Relaxed point defects in CaBi2O5 (Pbca)

Each is one defect in a periodic cell, named by the atoms that it adds and removes. Nearby atoms may have rearranged, and its site needn't be the most stable one. Unless it was free, the lattice is the bulk crystal's, which may come from another functional.

N in place of one O atom (Bi32Ca16NO79, charge -1), loosely relaxed in r2SCAN:
128
Lattice="-11.2811 0 0 -5.6406 0 10.5707 0 16.4863 0" pbc="T T T"
O -9.825 16.081 0.017
O -1.405 14.081 0.133
O -7.275 0.684 0.172
O -1.805 0.657 0.177
O -1.52 5.893 0.244
O -1.126 8.874 0.228
O -7.186 5.945 0.263
O -6.696 8.967 0.305
Bi -2.669 15.338 1.151
Bi -11.552 7.131 1.288
Bi -5.906 7.145 1.306
Ca -11.112 1.286 1.427
Ca -5.497 1.44 1.423
Bi -8.18 15.344 1.384
Bi -2.979 4.105 1.535
Bi -8.635 4.192 1.547
Ca -8.633 9.6 1.472
Ca -3.006 9.581 1.457
Bi -5.608 12.411 1.487
Bi -11.232 12.31 1.583
O -3.533 13.549 1.995
O -10.657 5.384 2.08
O -4.993 5.382 2.067
O -1.332 2.865 2.356
O -7.004 2.971 2.357
O -1.538 11.049 2.437
O -7.233 11.224 2.382
O -9.551 13.715 2.376
O -12.499 16.129 2.522
O -3.992 16.333 2.474
O -10.13 8.071 2.59
O -4.48 8.061 2.605
O -7.305 8.094 2.718
O -1.665 8.055 2.7
O -4.424 11.106 2.78
O -6.665 0.11 2.888
O -9.807 2.923 2.903
O -4.172 2.886 2.919
O -9.984 11.079 2.899
O -6.41 13.763 3.024
O -9.84 0.042 3.093
O -7.839 5.396 3.223
O -2.19 5.354 3.23
O -12.113 13.434 3.303
Ca -2.603 1.289 3.746
Bi -11.453 4.146 3.717
Bi -5.78 4.14 3.73
Bi -2.839 12.331 3.704
Bi -8.456 12.398 3.724
Ca -8.232 1.484 3.823
Ca -11.473 9.574 3.845
Ca -5.816 9.611 3.809
Bi -11.14 15.178 3.897
Bi -5.341 15.427 3.942
Bi -8.736 7.141 4.009
Bi -3.074 7.115 4.003
O -4.055 14.107 4.856
O -9.539 8.934 5.024
O -3.906 8.905 5.008
O -4.328 0.533 5.147
O -9.996 5.923 5.073
O -4.287 5.889 5.123
O -9.97 14.174 5.258
O -12.391 16.185 5.294
O -6.903 2.401 5.42
O -12.87 2.551 5.388
O -12.928 7.614 5.499
O -7.298 7.611 5.505
O -12.476 10.561 5.631
O -6.841 10.579 5.585
O -6.633 15.717 5.572
O -9.282 0.902 6.053
Bi -5.828 1.064 6.574
Bi -13.823 9.34 6.582
Bi -8.156 9.349 6.581
Ca -14.225 15.089 6.63
Bi -12.011 1.392 6.843
Bi -8.6 4.126 6.849
Bi -14.338 4.163 6.769
Ca -11.163 6.839 6.793
Ca -5.516 6.855 6.782
Bi -11.069 12.266 6.785
Bi -5.446 12.274 6.842
Ca -8.403 14.898 6.757
N -9.894 0.366 6.992
O -14.769 11.062 7.315
O -4.948 2.835 7.425
O -10.653 3.014 7.398
O -9.023 11.099 7.362
O -12.701 13.521 7.518
O -12.7 5.324 7.696
O -7.011 5.372 7.687
O -7.012 13.496 7.748
O -15.274 8.372 7.843
O -9.633 8.39 7.825
O -4.381 0.128 7.873
O -7.181 0.151 7.96
O -6.802 8.4 8.023
O -12.469 8.382 8.052
O -15.489 13.613 8.136
O -12.987 16.414 8.103
O -13.363 2.584 8.193
O -15.498 5.334 8.213
O -9.807 5.383 8.223
O -9.862 13.538 8.195
O -7.76 2.902 8.419
O -11.862 11.112 8.504
O -6.23 11.09 8.5
Bi -5.818 4.054 9.04
Bi -13.896 12.358 9.001
Bi -11.38 4.157 9.065
Ca -13.981 6.832 9.094
Ca -8.297 6.889 9.116
Bi -8.282 12.281 9.083
Ca -11.508 14.907 9.085
Ca -5.733 15.091 9.108
Bi -8.794 1.171 9.205
Bi -10.989 9.348 9.276
Bi -5.341 9.347 9.29
Bi -14.412 1.038 9.365
O -9.653 10.562 10.246
O -15.518 2.487 10.333
O -15.388 10.605 10.341
O -9.769 15.821 10.255
O -9.903 2.565 10.393
O -15.744 7.629 10.378
O -10.13 7.602 10.359
O -12.894 13.92 10.555

N in place of one O atom (Bi32Ca16NO79, charge +1), loosely relaxed in r2SCAN:
128
Lattice="-11.2811 0 0 -5.6406 0 10.5707 0 16.4863 0" pbc="T T T"
O -9.854 15.988 0.048
O -1.488 14.106 0.101
O -1.844 0.679 0.177
O -1.469 5.849 0.237
O -1.174 8.799 0.163
O -7.185 14.142 0.234
O -7.206 5.929 0.298
O -6.705 8.948 0.289
O -7.486 0.708 0.359
Bi -2.706 15.374 1.147
Bi -11.533 7.119 1.29
Bi -5.897 7.133 1.31
Ca -11.158 1.342 1.414
Ca -5.492 1.394 1.417
Ca -2.997 9.566 1.43
Bi -8.295 15.424 1.393
Ca -8.631 9.591 1.453
Bi -11.195 12.312 1.503
Bi -5.58 12.38 1.515
Bi -2.966 4.126 1.555
Bi -8.598 4.171 1.595
O -3.56 13.598 2.02
O -10.606 5.382 2.1
O -4.976 5.375 2.076
O -1.496 11.09 2.321
O -9.276 13.751 2.25
O -6.974 2.915 2.412
O -1.333 2.884 2.388
O -7.188 11.17 2.406
O -12.502 16.198 2.524
O -4.033 16.325 2.545
O -10.129 8.083 2.596
O -4.471 8.06 2.616
O -7.305 8.085 2.7
O -1.649 8.075 2.685
O -6.829 16.331 2.704
O -4.369 11.111 2.791
O -9.805 2.879 2.946
O -4.167 2.867 2.911
O -9.962 11.161 2.865
O -9.713 16.426 2.872
O -7.811 5.375 3.242
O -2.164 5.374 3.204
O -12.032 13.485 3.202
O -6.334 13.611 3.172
Bi -11.433 4.151 3.738
Bi -8.364 12.382 3.739
Bi -2.784 12.354 3.669
Ca -2.617 1.311 3.787
Ca -8.207 1.448 3.828
Bi -5.757 4.119 3.757
Ca -11.454 9.608 3.826
Ca -5.812 9.599 3.819
Bi -11.165 15.232 3.884
Bi -8.722 7.142 4.002
Bi -3.047 7.133 4.002
Bi -5.348 15.342 3.962
O -4.048 14.064 4.929
O -9.555 8.929 5.022
O -3.912 8.902 5.04
O -9.949 5.911 5.088
O -4.363 0.478 5.158
O -4.194 5.877 5.167
O -9.931 14.231 5.155
O -12.396 16.201 5.295
O -6.858 2.405 5.369
O -12.866 2.567 5.415
O -6.75 15.818 5.44
O -12.884 7.651 5.472
O -7.266 7.655 5.467
O -6.906 10.633 5.542
O -12.52 10.6 5.596
O -9.291 0.908 6.063
Bi -5.845 1.075 6.575
Bi -13.8 9.327 6.584
Bi -8.168 9.354 6.563
Ca -8.423 14.898 6.729
Ca -14.214 15.076 6.673
Bi -8.608 4.149 6.83
Bi -14.333 4.206 6.77
Ca -11.14 6.845 6.785
Ca -5.5 6.863 6.765
Bi -5.453 12.248 6.815
Bi -11.097 12.259 6.797
Bi -12.014 1.437 6.897
N -9.912 0.369 7
O -4.938 2.805 7.435
O -10.653 3.033 7.425
O -14.741 11.054 7.389
O -9.065 11.099 7.353
O -12.717 13.517 7.586
O -12.696 5.339 7.69
O -7.005 5.369 7.663
O -7.014 13.488 7.688
O -9.618 8.396 7.839
O -7.198 0.129 7.931
O -4.407 0.081 7.888
O -15.257 8.379 7.856
O -12.453 8.377 8.04
O -6.791 8.403 7.977
O -15.503 5.34 8.225
O -9.784 5.397 8.222
O -15.507 13.567 8.157
O -9.861 13.56 8.188
O -12.981 16.42 8.198
O -13.364 2.583 8.253
O -7.769 2.891 8.398
O -11.882 11.097 8.485
O -6.25 11.072 8.472
Bi -5.828 4.06 9.032
Bi -13.946 12.301 8.996
Bi -11.357 4.2 9.094
Ca -13.969 6.836 9.112
Ca -8.263 6.903 9.127
Bi -8.292 12.275 9.059
Ca -11.499 14.885 9.122
Ca -5.773 15.041 9.083
Bi -8.821 1.188 9.181
Bi -14.465 1.043 9.344
Bi -10.986 9.337 9.281
Bi -5.356 9.333 9.281
O -15.614 2.441 10.295
O -10.01 2.53 10.331
O -9.693 10.59 10.265
O -9.853 15.923 10.324
O -10.119 7.595 10.365
O -15.715 7.676 10.405
O -15.459 10.636 10.366

N in place of one O atom (Bi32Ca16NO79, charge +3), loosely relaxed in r2SCAN:
128
Lattice="-11.2811 0 0 -5.6406 0 10.5707 0 16.4863 0" pbc="T T T"
O -7.13 0.419 0.109
O -1.246 8.765 0.1
O -6.82 13.832 0.125
O -1.557 0.509 0.189
O -1.493 5.846 0.168
O -7.213 6.155 0.2
O -1.315 14.054 0.301
O -6.476 9.233 0.405
Ca -8.659 9.132 1.071
Bi -11.602 7.118 1.259
Bi -5.832 7.184 1.257
Bi -8.064 15.317 1.335
Bi -2.582 15.401 1.339
Ca -3.038 9.622 1.352
Bi -11.462 12.507 1.367
Ca -11.096 1.348 1.512
Ca -5.526 1.442 1.492
Bi -2.987 4.144 1.517
Bi -8.67 4.159 1.531
Bi -5.53 12.561 1.608
O -5.037 5.389 2.021
O -8.942 12.504 1.989
O -3.519 13.571 2.012
O -10.655 5.416 2.1
O -1.461 11.135 2.349
O -7.052 2.94 2.36
O -1.375 2.914 2.371
O -7.482 11.003 2.437
O -10.192 8.149 2.546
O -7.304 8.071 2.624
O -4.45 8.095 2.581
O -1.72 8.109 2.632
O -4.034 16.339 2.559
N -8.61 11.561 2.748
O -9.754 16.248 2.695
O -12.549 16.287 2.789
O -6.733 16.476 2.837
O -9.841 2.928 2.901
O -4.215 2.953 2.905
O -4.353 11.112 2.955
O -7.871 5.385 3.21
O -2.15 5.414 3.151
O -11.859 13.574 3.199
O -6.383 13.631 3.297
Bi -11.461 4.173 3.729
Bi -5.838 4.196 3.703
Ca -8.344 1.391 3.847
Ca -2.721 1.436 3.786
Ca -5.816 9.511 3.834
Bi -2.787 12.366 3.768
Bi -8.76 7.155 3.919
Ca -11.613 9.437 3.938
Bi -3.073 7.124 3.983
Bi -11.026 15.361 4.048
Bi -5.384 15.436 4.04
O -9.527 9.033 4.886
O -4.299 5.857 5.017
O -10.032 6.012 5.029
O -4.091 14.102 4.967
O -4.017 8.783 5.131
O -9.71 14.054 5.088
O -4.39 0.543 5.187
Bi -8.008 12.598 5.155
O -10.022 0.509 5.287
O -7.283 7.678 5.384
O -12.854 7.753 5.411
O -12.728 2.287 5.458
O -7.127 2.354 5.534
O -6.84 10.622 5.54
O -12.757 10.667 5.506
O -6.777 15.856 5.574
O -12.309 15.678 5.651
Bi -8.187 9.325 6.477
Bi -11.544 1.119 6.634
Bi -5.896 1.11 6.607
Bi -13.877 9.333 6.615
Ca -5.509 6.833 6.692
Ca -14.348 15.203 6.734
Ca -8.777 15.379 6.739
Bi -14.281 4.001 6.815
Bi -8.612 4.078 6.828
Ca -11.176 6.822 6.796
Bi -11.392 12.483 6.769
O -9.086 11.285 6.904
Bi -5.197 12.242 6.938
O -7.283 13.406 7.026
O -10.649 2.9 7.383
O -4.993 2.853 7.401
O -12.676 5.298 7.645
O -14.709 11.017 7.603
O -7.018 5.335 7.661
O -9.668 8.479 7.747
O -12.931 13.623 7.744
O -12.983 0.171 7.939
O -4.501 0.194 7.945
O -15.329 8.363 7.867
O -6.837 8.425 7.907
O -7.308 0.148 8.023
O -10.173 0.253 8.033
O -15.51 5.293 8.101
O -12.508 8.42 8.078
O -10.044 13.638 8.054
O -9.835 5.356 8.172
O -15.668 13.581 8.385
O -13.436 2.842 8.477
O -7.812 2.864 8.469
O -6.322 11.14 8.456
O -11.909 11.193 8.476
Bi -8.446 12.352 8.781
Bi -11.434 4.102 9.001
Bi -5.82 4.091 9.02
Ca -14.04 6.741 8.986
Ca -8.298 6.881 9.064
Bi -10.983 9.427 9.228
Bi -13.872 12.392 9.24
Ca -11.498 15.175 9.152
Bi -14.33 1.107 9.347
Bi -8.68 1.122 9.339
Bi -5.432 9.366 9.256
Ca -5.773 15.28 9.265
O -9.483 10.676 9.961
O -10.063 7.728 10.319
O -9.521 15.776 10.32
O -15.752 7.65 10.373
O -15.461 2.414 10.472
O -9.833 2.378 10.456
O -15.579 10.585 10.465
O -15.256 15.988 10.451

N in place of one O atom (Bi32Ca16NO79, atomic moments summing to 0.7 μB), loosely relaxed in r2SCAN:
128
Lattice="-11.2811 0 0 -5.6406 0 10.5707 0 16.4863 0" pbc="T T T"
O -1.612 0.535 0.102
O -1.479 14.053 0.114
O -7.211 0.553 0.178
O -7.144 5.82 0.206
O -1.477 5.913 0.192
O -6.772 8.728 0.162
O -1.072 9.005 0.227
O -6.731 14.108 0.564
Bi -11.532 7.16 1.239
Bi -5.924 7.1 1.261
Bi -8.164 15.422 1.338
Bi -2.583 15.375 1.293
Ca -8.582 9.61 1.384
Ca -11.206 1.439 1.479
Ca -5.471 1.369 1.491
Bi -2.998 4.149 1.536
Ca -2.991 9.546 1.456
Bi -11.283 12.353 1.53
Bi -8.622 4.167 1.556
Bi -5.587 12.569 1.821
O -10.651 5.408 2.053
O -5.01 5.373 2.08
O -3.577 13.598 2.075
O -9.531 0.101 2.315
O -1.539 11.052 2.341
O -9.169 13.745 2.253
O -7.012 2.918 2.38
O -1.393 2.94 2.394
O -7.176 11.205 2.402
O -10.105 8.106 2.509
O -4.5 8.076 2.555
O -12.54 16.31 2.624
O -4.007 16.332 2.616
O -7.292 8.096 2.676
O -1.672 8.074 2.652
O -10.005 11.143 2.812
O -4.339 11.094 2.777
O -6.793 16.326 2.807
O -4.184 2.915 2.904
O -9.862 2.969 2.938
O -12.161 13.517 3.095
O -7.809 5.407 3.158
O -2.213 5.391 3.17
O -6.333 13.59 3.507
Bi -11.461 4.222 3.733
Bi -5.798 4.153 3.735
Bi -2.688 12.347 3.73
Ca -8.355 1.431 3.807
Ca -2.629 1.377 3.849
Ca -11.44 9.583 3.78
Ca -5.824 9.599 3.805
Bi -8.48 12.334 3.774
Bi -10.983 15.293 3.94
Bi -3.114 7.126 3.954
Bi -8.715 7.167 3.954
Bi -5.32 15.433 4.063
O -9.465 9.017 4.898
O -3.894 8.974 4.937
O -10.012 5.944 4.957
O -4.377 5.92 5.016
O -3.996 14.153 4.972
O -4.461 0.668 5.123
O -9.922 0.539 5.249
O -12.968 7.583 5.446
O -10.064 13.71 5.418
O -12.452 15.983 5.435
O -12.68 2.411 5.51
O -7.122 2.354 5.518
O -7.269 7.596 5.463
O -12.511 10.58 5.524
O -6.893 10.586 5.598
O -6.704 15.784 5.596
Bi -11.482 1.072 6.543
Bi -13.82 9.342 6.499
Bi -5.915 1.105 6.606
Bi -8.17 9.279 6.557
Ca -11.189 6.734 6.716
Bi -5.526 12.299 6.701
Ca -8.676 15.143 6.701
Ca -14.206 15.151 6.72
Bi -14.235 4.022 6.847
Bi -8.619 3.997 6.84
Ca -5.511 6.785 6.776
Bi -11.002 12.456 6.86
O -14.658 11.152 7.316
O -10.599 2.782 7.45
O -4.996 2.852 7.377
O -9.095 10.935 7.55
O -9.553 8.116 7.636
O -7.124 13.532 7.591
O -12.655 5.273 7.695
O -7.003 5.252 7.665
O -12.723 13.609 7.701
O -15.271 8.399 7.756
O -4.474 0.143 7.871
O -12.472 8.411 7.928
O -12.888 0.147 7.977
O -10.134 0.103 7.959
O -7.322 0.134 7.959
O -6.795 8.374 8.027
O -4.376 13.619 8.053
O -9.855 5.244 8.187
O -15.461 5.302 8.187
O -9.807 13.63 8.27
O -6.171 11.151 8.443
O -13.473 2.824 8.5
O -7.795 2.817 8.465
Bi -5.767 4.042 9.026
Ca -8.315 6.728 9.025
Bi -8.185 12.379 9.023
Bi -14.163 12.463 8.97
Bi -11.444 4.014 9.058
Ca -13.937 6.848 9.07
Ca -5.812 15.143 9.098
Bi -10.892 9.171 9.169
Bi -5.326 9.359 9.223
Ca -11.445 15.084 9.203
Bi -14.318 1.023 9.272
Bi -8.738 1.087 9.285
O -11.579 11.874 9.526
O -14.964 15.525 10.132
O -15.262 10.596 10.175
O -15.63 2.21 10.297
O -15.753 7.643 10.297
O -9.897 2.384 10.389
O -10.018 7.596 10.391
N -10.697 11.615 10.373
O -9.676 15.935 10.462

N in place of one O atom (Bi32Ca16NO79, charge +2, atomic moments summing to 0.7 μB), loosely relaxed in r2SCAN:
128
Lattice="-11.2811 0 0 -5.6406 0 10.5707 0 16.4863 0" pbc="T T T"
O -4.405 6.836 0.016
N -3.668 7.769 0.023
O -1.625 0.624 0.162
O -7.289 0.674 0.215
O -1.609 6.118 0.179
O -1.34 14.116 0.188
O -7.23 5.779 0.272
O -6.718 8.559 0.275
O -6.824 14.195 0.349
O -0.983 9.167 0.363
Bi -11.577 7.248 1.271
Bi -8.165 15.445 1.296
Bi -2.529 15.429 1.263
Ca -8.585 9.703 1.439
Ca -11.171 1.483 1.463
Ca -5.515 1.467 1.484
Bi -8.656 4.19 1.479
Bi -3.015 4.21 1.528
Bi -11.142 12.471 1.516
Bi -5.535 12.561 1.511
Ca -2.9 9.744 1.589
Bi -6.329 6.996 1.682
O -10.727 5.445 2.006
O -9.099 13.699 2.07
O -3.464 13.698 2.057
O -5.079 5.376 2.17
O -1.425 2.979 2.333
O -7.095 11.267 2.315
O -7.062 3.005 2.397
O -1.443 11.258 2.394
O -4.61 8.102 2.529
O -9.646 16.412 2.508
O -3.986 16.407 2.517
O -10.135 8.169 2.564
O -1.708 8.181 2.733
O -12.449 16.395 2.684
O -4.247 11.241 2.823
O -6.824 16.403 2.761
O -9.879 3.012 2.921
O -4.201 2.972 2.92
O -9.908 11.223 2.862
O -7.764 5.712 2.993
O -7.399 8.347 2.964
O -2.242 5.474 3.134
O -11.936 13.708 3.123
O -6.249 13.676 3.182
Bi -11.491 4.265 3.702
Bi -8.344 12.478 3.709
Bi -2.686 12.525 3.731
Ca -2.663 1.436 3.801
Ca -8.364 1.474 3.766
Bi -5.777 4.145 3.808
Ca -11.433 9.743 3.792
Ca -5.78 9.826 3.803
Bi -10.997 15.43 3.948
Bi -3.18 7.186 3.957
Bi -5.325 15.441 3.962
Bi -8.857 7.253 4.079
O -10.098 5.872 4.918
O -4.012 14.189 4.917
O -4.487 0.687 5.035
O -4.452 5.915 4.953
O -4.016 8.944 5.03
O -9.761 14.145 4.974
O -10.097 0.618 5.062
O -9.731 8.919 5.157
O -7.183 2.267 5.543
O -12.779 2.372 5.527
O -13.088 7.561 5.538
O -12.417 15.881 5.457
O -12.554 10.608 5.583
O -7.068 10.569 5.594
O -6.648 15.718 5.586
O -7.528 7.469 5.721
Bi -13.863 9.369 6.546
Bi -11.543 1.094 6.551
Bi -5.89 1.061 6.574
Bi -8.591 3.947 6.744
Ca -11.172 6.851 6.722
Ca -5.45 6.872 6.728
Bi -8.263 9.306 6.672
Ca -14.247 15.127 6.712
Ca -8.618 15.124 6.704
Bi -14.183 4.091 6.833
Bi -5.511 12.316 6.811
Bi -11.169 12.36 6.869
O -4.94 2.817 7.345
O -14.77 11.156 7.325
O -10.611 2.816 7.366
O -6.89 5.173 7.493
O -12.734 13.63 7.633
O -12.61 5.335 7.704
O -9.227 10.9 7.722
O -7.15 13.551 7.691
O -10.107 0.14 7.837
O -15.252 8.415 7.839
O -4.449 0.151 7.854
O -9.619 8.201 7.884
O -7.29 0.13 7.974
O -12.916 0.154 7.977
O -6.753 8.426 8.041
O -12.449 8.493 7.98
O -9.79 5.257 8.078
O -4.332 13.616 8.077
O -15.426 5.329 8.176
O -9.889 13.583 8.181
O -7.81 2.829 8.435
O -13.423 2.862 8.471
O -6.251 11.183 8.528
O -11.965 11.27 8.601
Ca -8.12 6.64 8.72
Bi -11.375 4.049 9.002
Bi -5.718 4.028 8.952
Bi -14.028 12.387 8.995
Ca -13.909 6.886 9.113
Bi -8.265 12.427 9.061
Ca -11.422 15.118 9.095
Ca -5.779 15.131 9.092
Bi -11.03 9.468 9.191
Bi -14.337 1.103 9.256
Bi -8.725 1.092 9.253
Bi -5.318 9.404 9.277
O -15.21 10.621 10.183
O -15.572 2.353 10.322
O -9.93 2.351 10.34
O -15.78 7.656 10.333
O -15.142 15.787 10.267
O -9.566 15.842 10.306

Pb in place of one Bi atom (Bi31Ca16O80Pb, charge -1), loosely relaxed in r2SCAN:
128
Lattice="-11.2811 0 0 -5.6406 0 10.5707 0 16.4863 0" pbc="T T T"
O -7.281 5.978 0.339
O -6.723 8.972 0.338
O -7.539 0.88 0.405
O -1.904 0.876 0.414
O -1.699 6.041 0.375
O -0.941 9.105 0.396
O -6.676 14.344 0.38
O -1.03 14.353 0.398
Bi -11.58 7.219 1.301
Bi -5.919 7.226 1.27
Bi -8.145 15.451 1.279
Bi -2.51 15.452 1.291
Ca -11.231 1.51 1.53
Ca -5.586 1.509 1.529
Bi -8.609 4.279 1.531
Bi -2.98 4.29 1.544
Ca -8.524 9.735 1.532
Ca -2.915 9.728 1.499
Bi -11.123 12.508 1.527
Bi -5.45 12.49 1.533
O -9.005 13.656 2.006
O -3.359 13.651 2.022
O -10.709 5.436 2.06
O -5.049 5.451 2.083
O -7.051 3.036 2.418
O -1.414 3.035 2.425
O -7.033 11.26 2.412
O -1.417 11.275 2.405
O -9.692 16.394 2.425
O -4.054 16.392 2.438
O -10.055 8.156 2.472
O -4.431 8.177 2.523
O -9.874 3.03 2.843
O -7.235 8.147 2.822
O -1.605 8.156 2.797
O -12.514 16.395 2.824
O -6.873 16.4 2.815
O -4.236 3.032 2.852
O -9.872 11.283 2.856
O -4.231 11.274 2.891
O -7.898 5.421 3.228
O -2.251 5.427 3.236
O -11.817 13.661 3.238
O -6.198 13.668 3.234
Ca -8.408 1.505 3.732
Ca -2.769 1.505 3.738
Bi -11.431 4.277 3.741
Bi -5.794 4.286 3.743
Ca -11.35 9.746 3.736
Bi -8.291 12.524 3.719
Bi -2.647 12.511 3.74
Ca -5.718 9.738 3.788
Bi -8.753 7.216 3.99
Bi -3.128 7.216 3.993
Bi -10.963 15.457 3.966
Bi -5.338 15.453 3.972
O -10.37 0.89 4.835
O -9.472 14.366 4.847
O -4.722 0.876 4.851
O -10.17 6.049 4.912
O -4.528 6.038 4.935
O -9.434 9.08 4.898
O -3.803 9.071 4.946
O -3.862 14.347 4.86
O -13.101 7.41 5.632
O -12.397 10.458 5.617
O -13.063 2.153 5.678
O -7.424 2.155 5.676
O -7.463 7.409 5.66
O -6.763 10.432 5.687
O -12.191 15.619 5.689
O -6.572 15.629 5.69
Bi -11.587 1.042 6.566
Bi -5.953 1.043 6.571
Bi -13.769 9.277 6.603
Bi -8.173 9.252 6.602
Bi -14.263 3.998 6.825
Bi -8.628 3.979 6.832
Ca -11.204 6.758 6.818
Ca -5.56 6.751 6.832
Bi -11.146 12.208 6.83
Bi -5.487 12.205 6.829
Ca -14.16 14.996 6.802
Ca -8.509 14.97 6.818
O -10.737 2.829 7.317
O -5.095 2.84 7.307
O -14.676 11.059 7.331
O -9.064 11.017 7.4
O -10.042 0.096 7.715
O -4.411 0.103 7.722
O -12.686 5.221 7.706
O -7.046 5.209 7.698
O -9.644 8.272 7.743
O -12.694 13.497 7.688
O -7.046 13.453 7.695
O -15.321 8.333 7.768
O -12.866 0.106 8.1
O -7.223 0.091 8.108
O -12.505 8.332 8.058
O -6.85 8.33 8.119
O -15.502 13.469 8.104
O -9.87 13.457 8.14
O -15.498 5.222 8.17
O -9.875 5.203 8.181
O -13.56 2.834 8.525
O -7.904 2.819 8.523
O -11.917 11.091 8.474
O -6.194 11.069 8.537
Bi -11.457 3.969 9.038
Bi -5.794 3.978 9.026
Ca -8.388 6.736 9.049
Bi -13.923 12.217 9.007
Ca -11.335 14.987 9.01
Ca -5.69 14.972 9.012
Ca -13.994 6.784 9.066
Bi -8.328 12.212 9.057
Bi -14.41 1.037 9.255
Bi -8.766 1.029 9.258
Pb -10.954 9.322 9.276
Bi -5.317 9.283 9.269
O -15.013 15.613 10.125
O -9.376 15.608 10.135
O -15.883 2.143 10.153
O -10.236 2.141 10.155
O -15.94 7.403 10.198
O -15.172 10.435 10.189
O -10.154 7.474 10.304
O -9.633 10.6 10.295

Pb in place of one Bi atom (Bi31Ca16O80Pb, charge +1), loosely relaxed in r2SCAN:
128
Lattice="-11.2811 0 0 -5.6406 0 10.5707 0 16.4863 0" pbc="T T T"
O -10.139 10.832 0.003
O -1.495 0.48 0.199
O -1.276 8.846 0.2
O -6.857 8.916 0.21
O -7.313 0.697 0.281
O -7.319 5.935 0.338
O -1.566 5.915 0.272
O -6.771 14.191 0.347
O -0.844 13.977 0.442
Bi -11.619 7.187 1.315
Bi -5.999 7.178 1.306
Bi -2.382 15.306 1.313
Bi -8.139 15.408 1.276
Ca -11.135 1.465 1.518
Bi -8.636 4.238 1.548
Bi -3.016 4.233 1.525
Ca -8.661 9.685 1.457
Ca -2.981 9.705 1.492
Bi -5.473 12.422 1.506
Ca -5.531 1.472 1.554
Pb -11.089 12.459 1.63
O -9.099 13.568 1.936
O -3.299 13.564 1.989
O -10.685 5.445 2.089
O -5.076 5.438 2.091
O -1.414 2.98 2.328
O -7.081 11.194 2.309
O -1.403 11.208 2.323
O -7.053 2.992 2.39
O -3.958 16.314 2.414
O -4.508 8.147 2.522
O -9.617 16.345 2.497
O -10.163 8.149 2.565
O -1.692 8.15 2.771
O -7.345 8.153 2.753
O -12.427 16.35 2.798
O -6.809 16.354 2.79
O -9.879 2.983 2.909
O -4.226 3 2.902
O -9.891 11.204 2.923
O -4.255 11.209 2.902
O -7.879 5.431 3.215
O -2.244 5.441 3.169
O -6.198 13.624 3.194
O -11.884 13.641 3.337
Ca -2.697 1.469 3.727
Bi -11.471 4.232 3.727
Bi -8.267 12.458 3.699
Ca -8.346 1.472 3.759
Bi -5.824 4.242 3.756
Ca -11.444 9.685 3.812
Ca -5.803 9.703 3.779
Bi -2.641 12.442 3.754
Bi -5.278 15.389 3.944
Bi -8.805 7.171 3.998
Bi -3.174 7.169 3.988
Bi -10.93 15.396 4.023
O -9.493 14.194 4.867
O -3.869 14.186 4.858
O -10.106 0.673 5.038
O -4.465 0.677 4.963
O -10.121 5.925 4.97
O -4.472 5.921 4.977
O -9.645 8.926 5.052
O -4.057 8.884 5.089
O -12.82 2.234 5.534
O -7.176 2.237 5.545
O -12.667 10.564 5.53
O -6.998 10.602 5.508
O -13.109 7.523 5.589
O -7.44 7.544 5.576
O -6.53 15.646 5.632
O -12.201 15.675 5.683
Bi -5.84 1.059 6.538
Bi -11.513 1.066 6.59
Bi -13.909 9.326 6.593
Bi -8.229 9.341 6.574
Ca -14.189 15.084 6.748
Ca -8.535 15.072 6.745
Ca -11.192 6.828 6.772
Ca -5.547 6.862 6.775
Bi -11.18 12.278 6.819
Bi -5.533 12.324 6.824
Bi -8.596 4.021 6.867
Bi -14.251 4.067 6.86
O -4.989 2.858 7.337
O -10.652 2.84 7.384
O -14.797 11.087 7.432
O -9.142 11.094 7.373
O -7.019 5.293 7.704
O -12.742 13.547 7.726
O -7.098 13.55 7.731
O -4.399 0.144 7.812
O -12.649 5.305 7.758
O -9.687 8.387 7.84
O -10.042 0.127 7.859
O -15.349 8.447 7.922
O -12.868 0.136 8.043
O -7.204 0.12 7.975
O -12.516 8.386 8.002
O -6.868 8.409 8.017
O -9.935 13.537 8.075
O -15.552 13.568 8.111
O -15.481 5.329 8.165
O -9.832 5.284 8.157
O -6.355 11.097 8.423
O -7.811 2.816 8.519
O -13.458 2.857 8.494
O -11.95 11.09 8.467
Bi -5.784 4.041 9.011
Bi -11.426 4.051 9.019
Bi -13.983 12.347 9.011
Bi -8.38 12.318 9.002
Ca -8.365 6.844 9.096
Ca -14.017 6.866 9.119
Ca -11.34 15.059 9.085
Ca -5.726 15.074 9.1
Bi -8.622 0.987 9.284
Bi -14.332 1.081 9.28
Bi -11.06 9.321 9.271
Bi -5.477 9.406 9.332
O -9.186 15.462 10.118
O -15.069 15.722 10.209
O -15.651 2.281 10.288
O -10.291 7.515 10.274
O -9.793 10.558 10.304
O -9.888 2.126 10.391
O -15.813 7.74 10.395
